Relaxed structures from a DFT study of atomic O adsorbed on bare Ge(111), with adatoms and rest atoms (2×2)

They can include metastable forms and reference structures, such as a clean host or a free molecule. Learned potentials proposed many of the starting structures, and made any amorphous part.

A slab (Ge75H12O), relaxed in r2SCAN+rVV10 with the first 36 atoms held:
88
Lattice="13.8561 0 0 -6.928 11.9997 0 0 0 27" pbc="T T F"
H 0.021 0.011 5.003
H 6.934 0.01 5
H 3.463 1.998 5.003
H 10.391 2.024 5.003
H 0.006 4.01 5
H 6.949 4.011 5.003
H 3.463 6.024 5.003
H 10.391 5.998 5.003
H 0.021 8.011 5.003
H 6.934 8.01 5
H -3.465 10.024 5.003
H 3.463 9.998 5.003
Ge 0 0 6.544
Ge 6.928 0 6.544
Ge 3.464 2 6.544
Ge 10.392 2 6.544
Ge 0 4 6.544
Ge 6.928 4 6.544
Ge -3.464 6 6.544
Ge 3.464 6 6.544
Ge 0 8 6.544
Ge 6.928 8 6.544
Ge -3.464 10 6.544
Ge 3.464 10 6.544
Ge 4.619 0 7.36
Ge 11.547 0 7.36
Ge 1.155 2 7.36
Ge 8.083 2 7.36
Ge -2.309 4 7.36
Ge 4.619 4 7.36
Ge 1.155 6 7.36
Ge 8.083 6 7.36
Ge -2.309 8 7.36
Ge 4.619 8 7.36
Ge -5.773 10 7.36
Ge 1.155 10 7.36
Ge 4.676 0.001 9.8
Ge 8.05 1.933 9.795
Ge 1.112 2.085 9.783
Ge -2.235 4.005 9.792
Ge 4.63 4.001 9.838
Ge 1.121 5.941 9.792
Ge 8.049 6.084 9.796
Ge -2.303 8.001 9.838
Ge 4.701 8 9.795
Ge 8.062 9.955 9.8
Ge 1.109 10.076 9.795
Ge 4.622 11.996 9.838
Ge 9.233 4.01 10.235
Ge 2.308 8.01 10.235
Ge 2.289 0.042 10.298
Ge 5.768 2.006 10.726
Ge 12.691 1.987 10.711
Ge 2.333 4.006 10.711
Ge -1.157 6.011 10.727
Ge 5.772 5.985 10.73
Ge -4.593 8.006 10.738
Ge -1.163 9.986 10.738
Ge 5.779 10.011 10.725
Ge 2.331 11.998 10.731
Ge 9.277 3.956 12.618
Ge 2.361 7.965 12.618
Ge -4.576 11.963 12.672
Ge 5.921 1.839 13.233
Ge -1.063 2.122 13.208
Ge 2.172 3.995 13.208
Ge -1.041 5.828 13.227
Ge 5.894 6.124 13.232
Ge 9.112 7.949 13.241
Ge 5.861 9.805 13.232
Ge -1.032 10.089 13.24
Ge 2.156 11.971 13.233
Ge 3.479 1.936 13.739
Ge -6.857 11.964 13.735
Ge 10.358 2.05 13.768
Ge 7.072 3.983 13.772
Ge 10.374 5.867 13.77
Ge 3.452 6.063 13.767
Ge 0.146 7.957 13.762
Ge 3.426 9.883 13.777
Ge -3.473 10.031 13.771
Ge 0.03 3.962 14.466
Ge 6.963 7.97 14.498
Ge 0.02 11.961 14.498
Ge 9.268 3.976 15.202
Ge 2.329 7.968 15.201
Ge 2.135 0.318 15.331
O -3.892 10.754 15.407
